Relaxed structures from a DFT study of these cases:
- HfI4 adsorbed on a full inhibitor layer of 3-hexyne (bound by hexyne → C6H9* + ½ H2; 3.2 per nm²) on bare Ru(0001)
- HfI4 adsorbed on a full inhibitor layer of 3-hexyne (bound by hexyne → C6H9* + ½ H2; 3.2 per nm²), less one molecule per cell, on bare Ru(0001)
- the reaction HfI4 → HfI3* + I* at a full inhibitor layer of 3-hexyne (bound by hexyne → C6H9* + ½ H2; 3.2 per nm²), less one molecule per cell, on bare Ru(0001)
- the reaction HfI4 → HfI4* (between the inhibitors) at a full inhibitor layer of 3-hexyne (bound by hexyne → C6H9* + ½ H2; 3.2 per nm²), less one molecule per cell, on bare Ru(0001)

They can include metastable forms and reference structures, such as a clean host or a free molecule. Learned potentials proposed many of the starting structures, and made any amorphous part.

A slab (C30H45HfI4Ru100), relaxed in r2SCAN+rVV10 with the first 50 atoms held:
180
Lattice="13.485 0 0 -6.7425 11.6784 0 0 0 30" pbc="T T F"
Ru 0 1.557 6
Ru 2.697 1.557 6
Ru 5.394 1.557 6
Ru 8.091 1.557 6
Ru 10.788 1.557 6
Ru -1.349 3.893 6
Ru 1.348 3.893 6
Ru 4.045 3.893 6
Ru 6.742 3.893 6
Ru 9.439 3.893 6
Ru -2.697 6.229 6
Ru 0 6.229 6
Ru 2.697 6.229 6
Ru 5.394 6.229 6
Ru 8.091 6.229 6
Ru -4.046 8.564 6
Ru -1.349 8.564 6
Ru 1.348 8.564 6
Ru 4.045 8.564 6
Ru 6.742 8.564 6
Ru -5.394 10.9 6
Ru -2.697 10.9 6
Ru 0 10.9 6
Ru 2.697 10.9 6
Ru 5.394 10.9 6
Ru 1.348 0.779 8.126
Ru 4.045 0.779 8.126
Ru 6.742 0.779 8.126
Ru 9.439 0.779 8.126
Ru 12.136 0.779 8.126
Ru 0 3.114 8.126
Ru 2.697 3.114 8.126
Ru 5.394 3.114 8.126
Ru 8.091 3.114 8.126
Ru 10.788 3.114 8.126
Ru -1.349 5.45 8.126
Ru 1.348 5.45 8.126
Ru 4.045 5.45 8.126
Ru 6.742 5.45 8.126
Ru 9.439 5.45 8.126
Ru -2.697 7.786 8.126
Ru 0 7.786 8.126
Ru 2.697 7.786 8.126
Ru 5.394 7.786 8.126
Ru 8.091 7.786 8.126
Ru -4.046 10.121 8.126
Ru -1.349 10.121 8.126
Ru 1.348 10.121 8.126
Ru 4.045 10.121 8.126
Ru 6.742 10.121 8.126
Ru -0.01 1.551 10.239
Ru 8.094 1.559 10.249
Ru 10.791 1.559 10.233
Ru -1.353 3.888 10.236
Ru 1.341 3.901 10.203
Ru 4.044 3.877 10.226
Ru 9.437 3.906 10.231
Ru 0.001 6.24 10.245
Ru 2.701 6.21 10.236
Ru -4.045 8.558 10.212
Ru -1.34 8.571 10.232
Ru 1.359 8.569 10.235
Ru 4.039 8.56 10.234
Ru -2.701 10.896 10.247
Ru 0.011 10.907 10.234
Ru 2.698 10.918 10.247
Ru 5.396 10.895 10.245
Ru 2.701 1.569 10.252
Ru 5.407 1.573 10.254
Ru 6.729 3.877 10.254
Ru -2.695 6.243 10.262
Ru 5.386 6.208 10.269
Ru 8.097 6.235 10.267
Ru 6.74 8.573 10.253
Ru -5.387 10.881 10.252
Ru 4.007 0.749 12.279
Ru 1.365 0.758 12.273
Ru 2.691 3.073 12.325
Ru 8.072 3.132 12.333
Ru 10.742 3.197 12.34
Ru 1.325 5.442 12.266
Ru -1.31 5.468 12.285
Ru 6.748 5.482 12.299
Ru 2.668 7.72 12.345
Ru -2.622 7.758 12.347
Ru -0.001 7.777 12.342
Ru 5.438 7.775 12.287
Ru -1.344 10.124 12.262
Ru 1.313 10.145 12.347
Ru 6.726 10.151 12.29
Ru 6.784 0.728 12.386
Ru 12.146 0.729 12.382
Ru 9.477 0.825 12.354
Ru 0.029 3.14 12.367
Ru 4.038 5.507 12.385
Ru 9.476 5.51 12.361
Ru 8.002 7.749 12.384
Ru -4.033 10.141 12.365
Ru 4.063 10.109 12.395
Ru 5.41 3.11 12.718
C -1.318 2.311 13.785
C -4.107 8.502 13.784
C 2.661 9.201 13.801
C 10.888 1.726 13.871
C -3.947 7.099 13.919
C 1.358 8.64 13.883
C 4.208 4.181 14.036
C 6.477 1.987 14.077
C 3.573 2.95 14.115
C 7.126 3.207 14.138
C -0.301 2.998 14.512
C -4.095 9.756 14.499
C 3.717 9.808 14.545
H 5.322 0.279 14.575
C 6.317 0.719 14.635
C 4.257 5.477 14.587
H 7.256 9.954 14.659
H -1.395 4.836 14.788
H 5.24 5.895 14.791
H 5.067 8.132 14.83
H -1.342 8.089 14.859
H 2.79 1.207 15.033
H 0.462 2.36 14.955
H -0.874 9.779 15.026
H -3.163 9.982 15.02
H 3.441 10.745 15.018
H 9.441 0.814 15.146
H 7.251 5.106 15.106
C 10.287 1.491 15.238
H 9.628 5.378 15.19
H 2.217 5.472 15.235
C -5.327 10.244 15.216
C 3.367 2.088 15.333
C -0.656 4.221 15.319
C 9.708 6.463 15.284
C 0.765 8.377 15.261
H -5.339 11.334 15.309
C 7.316 4.045 15.368
H 3.033 7.023 15.426
C -0.693 8.773 15.412
C 4.681 9.002 15.375
H 0.217 4.85 15.51
C 3.163 5.948 15.502
H 0.863 7.312 15.484
H 1.065 11.069 15.509
H 9.862 2.445 15.572
H -2.744 6.651 15.601
H 4.334 1.711 15.68
H 8.359 3.903 15.68
H 5.535 9.611 15.669
C 7.151 0.218 15.787
H 11.884 0.157 15.846
H 7.735 7.089 15.949
H 1.376 8.909 16.002
H 7.768 1.014 16.202
H 1.788 3.321 16.209
H -5.422 9.819 16.225
C 11.283 0.964 16.27
H 5.36 3.899 16.292
H -1.094 3.954 16.292
C 8.75 6.993 16.346
H 4.207 8.638 16.297
C 2.686 2.787 16.511
C 6.404 3.73 16.549
H -0.991 8.753 16.465
H 11.969 1.746 16.595
H 3.387 5.712 16.55
H -0.246 11.535 16.586
H -4.422 7.978 16.694
H 6.507 2.692 16.871
H 3.355 3.504 16.987
H 10.76 0.582 17.151
H 8.721 6.326 17.21
H 2.405 2.045 17.264
H 6.652 4.372 17.398
I -2.912 10.653 18.275
I -1.499 6.498 18.71
I 1.325 9.807 19.035
Hf -1.182 9.026 19.504
I -1.621 9.153 22.125

A slab (C30H45HfI4Ru100), relaxed in r2SCAN+rVV10 with the first 50 atoms held:
180
Lattice="13.485 0 0 -6.7425 11.6784 0 0 0 30" pbc="T T F"
Ru 0 1.557 6
Ru 2.697 1.557 6
Ru 5.394 1.557 6
Ru 8.091 1.557 6
Ru 10.788 1.557 6
Ru -1.349 3.893 6
Ru 1.348 3.893 6
Ru 4.045 3.893 6
Ru 6.742 3.893 6
Ru 9.439 3.893 6
Ru -2.697 6.229 6
Ru 0 6.229 6
Ru 2.697 6.229 6
Ru 5.394 6.229 6
Ru 8.091 6.229 6
Ru -4.046 8.564 6
Ru -1.349 8.564 6
Ru 1.348 8.564 6
Ru 4.045 8.564 6
Ru 6.742 8.564 6
Ru -5.394 10.9 6
Ru -2.697 10.9 6
Ru 0 10.9 6
Ru 2.697 10.9 6
Ru 5.394 10.9 6
Ru 1.348 0.779 8.126
Ru 4.045 0.779 8.126
Ru 6.742 0.779 8.126
Ru 9.439 0.779 8.126
Ru 12.136 0.779 8.126
Ru 0 3.114 8.126
Ru 2.697 3.114 8.126
Ru 5.394 3.114 8.126
Ru 8.091 3.114 8.126
Ru 10.788 3.114 8.126
Ru -1.349 5.45 8.126
Ru 1.348 5.45 8.126
Ru 4.045 5.45 8.126
Ru 6.742 5.45 8.126
Ru 9.439 5.45 8.126
Ru -2.697 7.786 8.126
Ru 0 7.786 8.126
Ru 2.697 7.786 8.126
Ru 5.394 7.786 8.126
Ru 8.091 7.786 8.126
Ru -4.046 10.121 8.126
Ru -1.349 10.121 8.126
Ru 1.348 10.121 8.126
Ru 4.045 10.121 8.126
Ru 6.742 10.121 8.126
Ru -0.01 1.55 10.238
Ru 8.095 1.559 10.249
Ru 10.789 1.559 10.233
Ru -1.353 3.889 10.236
Ru 1.342 3.901 10.201
Ru 4.045 3.878 10.227
Ru 9.437 3.909 10.232
Ru 0 6.239 10.248
Ru 2.701 6.209 10.238
Ru -4.044 8.558 10.213
Ru -1.34 8.569 10.238
Ru 1.358 8.567 10.237
Ru 4.04 8.56 10.234
Ru 6.74 8.573 10.249
Ru -2.701 10.896 10.247
Ru 0.011 10.904 10.232
Ru 2.697 10.918 10.248
Ru 5.396 10.894 10.242
Ru 2.702 1.568 10.252
Ru 5.408 1.573 10.252
Ru 6.729 3.878 10.256
Ru -2.694 6.242 10.264
Ru 5.385 6.208 10.27
Ru 8.098 6.237 10.27
Ru -5.389 10.882 10.251
Ru 1.364 0.755 12.273
Ru 4.009 0.752 12.277
Ru 2.691 3.075 12.327
Ru 8.073 3.128 12.333
Ru 10.744 3.192 12.34
Ru 1.328 5.44 12.267
Ru -1.31 5.467 12.289
Ru 6.751 5.483 12.299
Ru 2.67 7.722 12.345
Ru 0.003 7.779 12.349
Ru 5.441 7.777 12.287
Ru -1.341 10.125 12.263
Ru 1.315 10.138 12.349
Ru 6.725 10.151 12.288
Ru 6.782 0.725 12.384
Ru 12.146 0.729 12.38
Ru 9.477 0.826 12.355
Ru 0.031 3.139 12.355
Ru 4.042 5.508 12.39
Ru 9.471 5.515 12.365
Ru -2.616 7.757 12.354
Ru 8.011 7.756 12.382
Ru -4.03 10.144 12.359
Ru 4.063 10.108 12.389
Ru 5.414 3.108 12.721
C -1.318 2.311 13.782
C -4.073 8.527 13.775
C 2.663 9.203 13.806
C 10.889 1.725 13.879
C -3.977 7.115 13.92
C 1.365 8.635 13.897
C 4.24 4.195 14.044
C 6.46 1.955 14.08
C 3.569 2.981 14.119
C 7.134 3.162 14.141
C -0.29 2.999 14.494
C -4.028 9.78 14.496
C 3.723 9.82 14.538
H 5.298 0.246 14.573
C 6.291 0.689 14.635
C 4.311 5.485 14.597
H -1.438 4.798 14.803
H 5.3 5.907 14.768
H 5.075 8.147 14.827
H 7.342 9.868 14.825
H 0.472 2.361 14.938
H -1.298 7.986 14.906
H 2.793 1.238 15.043
H -3.075 9.996 14.98
H 3.449 10.761 15.003
H 7.259 5.054 15.097
H -0.896 9.683 15.118
H 9.451 0.829 15.182
H 9.591 5.427 15.243
H -5.319 11.383 15.181
C 10.304 1.502 15.255
C 3.366 2.123 15.339
C -0.624 4.237 15.283
H 2.299 5.467 15.33
C 9.58 6.516 15.31
C 0.8 8.346 15.283
C -5.229 10.295 15.251
C 7.333 3.998 15.368
H 0.234 4.908 15.364
C 4.7 9.026 15.365
C 3.248 5.964 15.543
H 3.099 7.035 15.452
H 0.944 7.282 15.487
C -0.671 8.675 15.477
H 1.05 11.036 15.479
H 9.892 2.462 15.587
H 5.559 9.64 15.633
H 4.335 1.753 15.687
H 8.38 3.866 15.668
H -2.938 6.799 15.747
H 7.497 7.013 15.674
C 7.136 0.178 15.777
H 11.899 0.162 15.856
H 1.406 8.888 16.021
H 7.756 0.975 16.188
H 1.77 3.338 16.213
C 8.448 7.001 16.214
C 11.313 0.981 16.277
H 5.386 3.852 16.309
H -0.952 3.99 16.303
H 4.243 8.679 16.301
H -5.196 10.035 16.318
C 2.679 2.821 16.515
H -0.942 8.614 16.534
H 12.011 1.763 16.578
C 6.433 3.69 16.559
H 3.522 5.753 16.585
H 8.637 8.016 16.555
H -0.249 11.485 16.581
H 6.544 2.656 16.891
H 3.338 3.555 16.98
H 8.344 6.361 17.092
H 10.803 0.619 17.174
H 2.414 2.083 17.276
H 6.685 4.341 17.399
I 10.195 4.131 18.525
I 0.631 6.041 18.543
I -2.923 8.453 19.162
Hf -1.81 6.072 19.606
I -1.634 5.667 22.23

A slab (C30H45HfI4Ru100), relaxed in r2SCAN+rVV10 with the first 50 atoms held:
180
Lattice="13.485 0 0 -6.7425 11.6784 0 0 0 30" pbc="T T F"
Ru 0 1.557 6
Ru 2.697 1.557 6
Ru 5.394 1.557 6
Ru 8.091 1.557 6
Ru 10.788 1.557 6
Ru -1.349 3.893 6
Ru 1.348 3.893 6
Ru 4.045 3.893 6
Ru 6.742 3.893 6
Ru 9.439 3.893 6
Ru -2.697 6.229 6
Ru 0 6.229 6
Ru 2.697 6.229 6
Ru 5.394 6.229 6
Ru 8.091 6.229 6
Ru -4.046 8.564 6
Ru -1.349 8.564 6
Ru 1.348 8.564 6
Ru 4.045 8.564 6
Ru 6.742 8.564 6
Ru -5.394 10.9 6
Ru -2.697 10.9 6
Ru 0 10.9 6
Ru 2.697 10.9 6
Ru 5.394 10.9 6
Ru 1.348 0.779 8.126
Ru 4.045 0.779 8.126
Ru 6.742 0.779 8.126
Ru 9.439 0.779 8.126
Ru 12.136 0.779 8.126
Ru 0 3.114 8.126
Ru 2.697 3.114 8.126
Ru 5.394 3.114 8.126
Ru 8.091 3.114 8.126
Ru 10.788 3.114 8.126
Ru -1.349 5.45 8.126
Ru 1.348 5.45 8.126
Ru 4.045 5.45 8.126
Ru 6.742 5.45 8.126
Ru 9.439 5.45 8.126
Ru -2.697 7.786 8.126
Ru 0 7.786 8.126
Ru 2.697 7.786 8.126
Ru 5.394 7.786 8.126
Ru 8.091 7.786 8.126
Ru -4.046 10.121 8.126
Ru -1.349 10.121 8.126
Ru 1.348 10.121 8.126
Ru 4.045 10.121 8.126
Ru 6.742 10.121 8.126
Ru -0.003 1.558 10.237
Ru 8.093 1.56 10.242
Ru 10.802 1.554 10.238
Ru -1.346 3.89 10.235
Ru 1.339 3.892 10.208
Ru 4.047 3.878 10.225
Ru 9.431 3.904 10.231
Ru -0.001 6.238 10.249
Ru 2.704 6.21 10.236
Ru -1.341 8.564 10.237
Ru 1.351 8.566 10.24
Ru 4.038 8.56 10.227
Ru 6.743 8.57 10.24
Ru -2.69 10.89 10.248
Ru 0.009 10.901 10.241
Ru 2.69 10.906 10.235
Ru 2.704 1.563 10.258
Ru 5.403 1.57 10.251
Ru 6.728 3.874 10.257
Ru -2.687 6.246 10.261
Ru 5.391 6.212 10.272
Ru 8.091 6.243 10.264
Ru -4.046 8.575 10.252
Ru -5.388 10.878 10.251
Ru 5.395 10.899 10.25
Ru 1.393 0.738 12.31
Ru 4.009 0.731 12.284
Ru 9.461 0.798 12.311
Ru 2.697 3.084 12.313
Ru 8.081 3.129 12.338
Ru 10.745 3.159 12.333
Ru 1.33 5.438 12.266
Ru 9.461 5.436 12.275
Ru -1.321 5.48 12.286
Ru 6.758 5.483 12.297
Ru 2.652 7.725 12.33
Ru 0.007 7.776 12.343
Ru 5.445 7.779 12.291
Ru -1.337 10.119 12.274
Ru 6.747 10.134 12.304
Ru 6.777 0.723 12.37
Ru 12.108 0.762 12.355
Ru 0.016 3.162 12.388
Ru 4.047 5.516 12.369
Ru 8.107 7.718 12.371
Ru -2.707 7.751 12.352
Ru -4.009 10.126 12.405
Ru 1.317 10.134 12.355
Ru 4.065 10.1 12.356
Ru 5.437 3.107 12.705
C -1.431 2.529 13.847
C 2.697 9.214 13.799
C 10.939 1.698 13.875
C 1.415 8.634 13.912
C 4.232 4.181 13.984
C -4.039 7.695 13.997
C 6.551 2.02 14.081
C 3.484 3.024 14.129
C 7.14 3.267 14.145
C -3.884 9.077 14.184
H 4.859 7.76 14.358
H 5.418 0.328 14.534
C -0.398 3.222 14.538
C 3.87 9.667 14.479
C 6.417 0.735 14.606
H -1.389 5.158 14.605
C 4.252 5.45 14.587
I -6.396 11.386 14.722
H 9.37 5.681 14.77
H 5.214 5.89 14.822
H -3.153 11.543 14.795
H 9.553 0.46 14.909
H -1.208 7.866 14.938
C 4.813 8.64 15.026
C 10.115 1.379 15.091
H 9.36 2.163 15.14
H 0.297 2.595 15.097
H 7.357 5.175 15.061
H 2.186 5.41 15.134
C 9.483 6.71 15.146
H -0.872 9.58 15.074
H 3.792 10.567 15.083
C -0.72 4.529 15.217
H 5.817 9.029 15.157
C 0.869 8.322 15.297
H 2.591 1.54 15.37
C 7.134 4.149 15.361
H 0.18 5.109 15.429
H 1.046 10.951 15.429
C 3.079 2.505 15.47
C 3.129 5.811 15.514
H 1.045 7.266 15.501
C -0.608 8.602 15.481
C -3.657 9.605 15.527
H -3.006 6.732 15.612
H 3.024 6.887 15.608
C 7.225 0.153 15.737
C -3.085 10.975 15.729
H 2.277 3.184 15.793
H 6.117 4.164 15.754
H 7.479 7.31 15.753
H 4.491 8.249 15.997
H 1.459 8.882 16.034
H -3.114 8.861 16.117
H -2.072 10.959 16.123
H 7.925 0.868 16.153
H -1.243 4.36 16.169
C 8.423 6.997 16.205
H 5.017 1.9 16.262
H 9.114 3.866 16.264
C 10.853 1.291 16.421
H 11.53 0.438 16.466
C 8.058 3.718 16.5
H 3.293 5.407 16.522
H -0.88 8.577 16.541
H -3.615 11.638 16.473
H 11.446 2.188 16.602
C 4.152 2.493 16.555
H -0.183 11.521 16.55
H 7.904 2.67 16.751
H 4.498 3.505 16.771
H 8.233 6.147 16.854
H 8.765 7.776 16.893
H 10.135 1.19 17.239
Hf -5.078 10.214 17.189
H 7.827 4.289 17.401
H 3.744 2.085 17.48
I 1.046 1.036 18.207
I 6.232 9.006 18.316
I -3.184 9.557 19.059

A slab (C24H36HfI4Ru100), relaxed in r2SCAN+rVV10 with the first 50 atoms held:
165
Lattice="13.485 0 0 -6.7425 11.6784 0 0 0 30" pbc="T T F"
Ru 0 1.557 6
Ru 2.697 1.557 6
Ru 5.394 1.557 6
Ru 8.091 1.557 6
Ru 10.788 1.557 6
Ru -1.349 3.893 6
Ru 1.348 3.893 6
Ru 4.045 3.893 6
Ru 6.742 3.893 6
Ru 9.439 3.893 6
Ru -2.697 6.229 6
Ru 0 6.229 6
Ru 2.697 6.229 6
Ru 5.394 6.229 6
Ru 8.091 6.229 6
Ru -4.046 8.564 6
Ru -1.349 8.564 6
Ru 1.348 8.564 6
Ru 4.045 8.564 6
Ru 6.742 8.564 6
Ru -5.394 10.9 6
Ru -2.697 10.9 6
Ru 0 10.9 6
Ru 2.697 10.9 6
Ru 5.394 10.9 6
Ru 1.348 0.779 8.126
Ru 4.045 0.779 8.126
Ru 6.742 0.779 8.126
Ru 9.439 0.779 8.126
Ru 12.136 0.779 8.126
Ru 0 3.114 8.126
Ru 2.697 3.114 8.126
Ru 5.394 3.114 8.126
Ru 8.091 3.114 8.126
Ru 10.788 3.114 8.126
Ru -1.349 5.45 8.126
Ru 1.348 5.45 8.126
Ru 4.045 5.45 8.126
Ru 6.742 5.45 8.126
Ru 9.439 5.45 8.126
Ru -2.697 7.786 8.126
Ru 0 7.786 8.126
Ru 2.697 7.786 8.126
Ru 5.394 7.786 8.126
Ru 8.091 7.786 8.126
Ru -4.046 10.121 8.126
Ru -1.349 10.121 8.126
Ru 1.348 10.121 8.126
Ru 4.045 10.121 8.126
Ru 6.742 10.121 8.126
Ru 10.788 1.555 10.231
Ru -1.356 3.891 10.239
Ru 1.344 3.897 10.238
Ru 4.044 3.879 10.222
Ru 6.751 3.901 10.235
Ru 9.437 3.905 10.228
Ru 2.709 6.207 10.238
Ru -4.046 8.56 10.215
Ru -1.334 8.576 10.25
Ru 1.353 8.564 10.232
Ru 4.034 8.559 10.239
Ru 6.733 8.569 10.244
Ru -2.704 10.893 10.234
Ru -0.002 10.914 10.245
Ru 5.39 10.896 10.242
Ru -0.013 1.548 10.253
Ru 2.689 1.559 10.256
Ru 5.392 1.559 10.261
Ru 8.099 1.564 10.251
Ru -2.692 6.237 10.259
Ru -0.001 6.243 10.255
Ru 5.381 6.221 10.253
Ru 8.102 6.24 10.261
Ru -5.383 10.891 10.255
Ru 2.696 10.915 10.254
Ru 1.354 0.748 12.295
Ru 6.807 0.771 12.299
Ru 8.062 3.146 12.285
Ru 10.734 3.2 12.34
Ru -1.314 5.464 12.295
Ru 1.324 5.452 12.274
Ru 6.757 5.452 12.289
Ru 2.68 7.712 12.347
Ru 5.422 7.766 12.291
Ru 6.72 10.14 12.286
Ru -1.34 10.181 12.283
Ru 12.141 0.731 12.39
Ru 4.058 0.83 12.365
Ru 9.431 0.821 12.367
Ru 0.012 3.135 12.385
Ru 2.615 3.066 12.365
Ru 5.499 3.067 12.358
Ru 4.053 5.453 12.378
Ru 9.447 5.505 12.374
Ru -2.604 7.755 12.367
Ru -0.016 7.794 12.364
Ru 8.006 7.764 12.356
Ru -4.033 10.144 12.368
Ru 4.073 10.089 12.398
Ru 1.303 10.179 12.364
C 4.074 3.76 13.748
C 12.123 2.267 13.819
C -4.051 8.469 13.752
C 2.648 9.245 13.799
C 10.818 1.725 13.868
C 4.071 2.337 13.888
C -4.047 7.047 13.902
C 1.372 8.632 13.854
C -0.366 2.992 14.541
C 4.087 4.98 14.508
C -4.013 9.704 14.494
C 3.76 9.731 14.546
H -1.42 4.872 14.748
H 4.846 7.86 14.733
H 1.967 5.179 14.823
H 7.349 9.985 14.757
H 0.429 2.394 14.986
H 5.05 5.233 14.954
H -3.05 9.925 14.959
H 3.604 10.678 15.049
H 9.308 0.764 15.074
H -0.152 7.696 15.069
H 6.276 1.275 15.223
C 10.128 1.481 15.203
H 7.42 5.579 15.16
C 0.698 8.377 15.193
H -0.517 10.172 15.213
H 3.846 0.686 15.253
C 4.161 1.734 15.278
C -0.763 4.212 15.334
H 9.887 5.489 15.317
C 9.386 6.461 15.301
C 4.635 8.772 15.312
C -5.199 10.159 15.303
C 2.906 5.353 15.361
H 9.637 2.422 15.482
H -5.143 11.232 15.518
H 0.108 4.794 15.638
H 2.946 6.408 15.636
H 5.586 9.234 15.579
C 5.573 1.836 15.848
C 7.951 6.295 15.796
H 7.407 7.242 15.756
H 1.415 7.867 15.846
C 0.228 9.674 15.843
H 3.454 2.264 15.928
H 5.912 2.874 15.872
H 11.734 0.22 15.958
H -3.542 7.127 15.974
H 1.06 10.37 15.975
H -1.317 3.941 16.244
H 4.148 8.455 16.246
C 11.08 1.024 16.307
H 2.875 4.762 16.288
H -5.268 9.621 16.258
H 11.724 1.84 16.634
H 7.937 5.923 16.824
H -0.216 9.472 16.821
H 5.608 1.432 16.863
H 10.523 0.663 17.174
I 1.17 2.356 18.154
I -2.88 10.626 18.386
I 6.283 10.068 18.873
Hf 1.607 0.007 19.331
I 1.853 0.382 21.954

A slab (C24H36HfI4Ru100), relaxed in r2SCAN+rVV10 with the first 50 atoms held:
165
Lattice="13.485 0 0 -6.7425 11.6784 0 0 0 30" pbc="T T F"
Ru 0 1.557 6
Ru 2.697 1.557 6
Ru 5.394 1.557 6
Ru 8.091 1.557 6
Ru 10.788 1.557 6
Ru -1.349 3.893 6
Ru 1.348 3.893 6
Ru 4.045 3.893 6
Ru 6.742 3.893 6
Ru 9.439 3.893 6
Ru -2.697 6.229 6
Ru 0 6.229 6
Ru 2.697 6.229 6
Ru 5.394 6.229 6
Ru 8.091 6.229 6
Ru -4.046 8.564 6
Ru -1.349 8.564 6
Ru 1.348 8.564 6
Ru 4.045 8.564 6
Ru 6.742 8.564 6
Ru -5.394 10.9 6
Ru -2.697 10.9 6
Ru 0 10.9 6
Ru 2.697 10.9 6
Ru 5.394 10.9 6
Ru 1.348 0.779 8.126
Ru 4.045 0.779 8.126
Ru 6.742 0.779 8.126
Ru 9.439 0.779 8.126
Ru 12.136 0.779 8.126
Ru 0 3.114 8.126
Ru 2.697 3.114 8.126
Ru 5.394 3.114 8.126
Ru 8.091 3.114 8.126
Ru 10.788 3.114 8.126
Ru -1.349 5.45 8.126
Ru 1.348 5.45 8.126
Ru 4.045 5.45 8.126
Ru 6.742 5.45 8.126
Ru 9.439 5.45 8.126
Ru -2.697 7.786 8.126
Ru 0 7.786 8.126
Ru 2.697 7.786 8.126
Ru 5.394 7.786 8.126
Ru 8.091 7.786 8.126
Ru -4.046 10.121 8.126
Ru -1.349 10.121 8.126
Ru 1.348 10.121 8.126
Ru 4.045 10.121 8.126
Ru 6.742 10.121 8.126
Ru 10.793 1.558 10.249
Ru -1.35 3.886 10.242
Ru 1.332 3.9 10.227
Ru 4.045 3.882 10.21
Ru -2.705 6.236 10.221
Ru 2.696 6.216 10.242
Ru 5.376 6.229 10.224
Ru 8.1 6.222 10.23
Ru -1.338 8.556 10.245
Ru 1.342 8.563 10.244
Ru 4.037 8.556 10.246
Ru -2.687 10.905 10.209
Ru 0.002 10.923 10.227
Ru 2.705 10.908 10.241
Ru 5.398 10.892 10.238
Ru -0.006 1.561 10.251
Ru 2.7 1.563 10.277
Ru 5.381 1.557 10.269
Ru 8.088 1.551 10.263
Ru 6.727 3.896 10.254
Ru 9.447 3.906 10.256
Ru 0 6.238 10.258
Ru -4.043 8.577 10.251
Ru 6.74 8.561 10.256
Ru -5.392 10.884 10.259
Ru 1.358 0.735 12.308
Ru 6.802 0.789 12.294
Ru 9.422 0.796 12.334
Ru 2.653 3.111 12.324
Ru 8.061 3.09 12.281
Ru -1.369 5.447 12.292
Ru 1.33 5.442 12.281
Ru 6.79 5.445 12.309
Ru 4.048 5.481 12.334
Ru -2.682 7.782 12.316
Ru 5.396 7.769 12.283
Ru -1.319 10.132 12.25
Ru 6.744 10.116 12.325
Ru -4.024 10.172 12.341
Ru 1.316 10.17 12.34
Ru 12.089 0.763 12.366
Ru 0.011 3.147 12.393
Ru 5.476 3.073 12.374
Ru 10.764 3.133 12.353
Ru 9.399 5.386 12.37
Ru 2.666 7.737 12.353
Ru 0.039 7.817 12.364
Ru 8.064 7.754 12.372
Ru 4.099 10.08 12.368
Ru 4.031 0.851 12.466
C 4.15 3.894 13.744
C 2.658 9.344 13.778
C 10.887 1.774 13.938
C 12.235 2.135 13.915
C 1.393 8.737 13.933
C 3.835 2.521 13.973
C 8.051 5.347 13.994
C 7.717 6.715 14.175
C 4.113 5.14 14.463
C 3.786 9.797 14.516
C -0.181 2.779 14.585
Hf -4.303 8.662 14.645
I -2.158 10.783 14.646
H 0.715 2.183 14.724
H 7.91 3.31 14.696
I -1.989 6.693 14.663
I -5.993 11.089 14.783
H 9.379 0.579 14.907
H 2.002 5.146 14.854
H 5.073 5.47 14.856
H 4.741 7.899 14.924
H 3.717 10.793 14.926
C 7.954 4.333 15.108
H 6.891 8.383 15.096
C 10.073 1.395 15.156
C 2.931 5.501 15.317
C 7.329 7.405 15.338
H -0.247 8.568 15.295
C 0.832 8.689 15.348
C 3.588 2.188 15.433
H 9.412 2.229 15.374
H 2.853 6.582 15.427
C 4.465 8.826 15.435
H 3.145 1.198 15.539
H 10.035 4.153 15.639
H 6.991 4.463 15.615
H 0.206 4.657 15.603
H 0.865 10.833 15.633
C -0.411 3.764 15.699
H -1.451 4.081 15.743
H 2.832 2.895 15.796
H 1.202 7.785 15.847
H 5.662 1.724 15.877
H 5.355 9.266 15.882
C 9.094 4.422 16.119
H 11.639 0.29 16.204
C 1.12 9.927 16.193
C 4.841 2.315 16.293
H 5.171 3.355 16.335
H 2.998 5.066 16.324
H 3.796 8.552 16.264
C 10.884 1.053 16.402
H 9.212 5.434 16.508
H 2.163 10.002 16.498
H 5.847 6.425 16.576
H -0.159 3.299 16.659
C 6.835 6.892 16.666
H 11.4 1.937 16.779
H 8.925 3.749 16.963
H 7.502 6.171 17.132
H 0.502 9.903 17.093
H 10.223 0.686 17.19
H 4.649 1.973 17.312
H 6.74 7.727 17.361
I -3.751 8.818 17.463
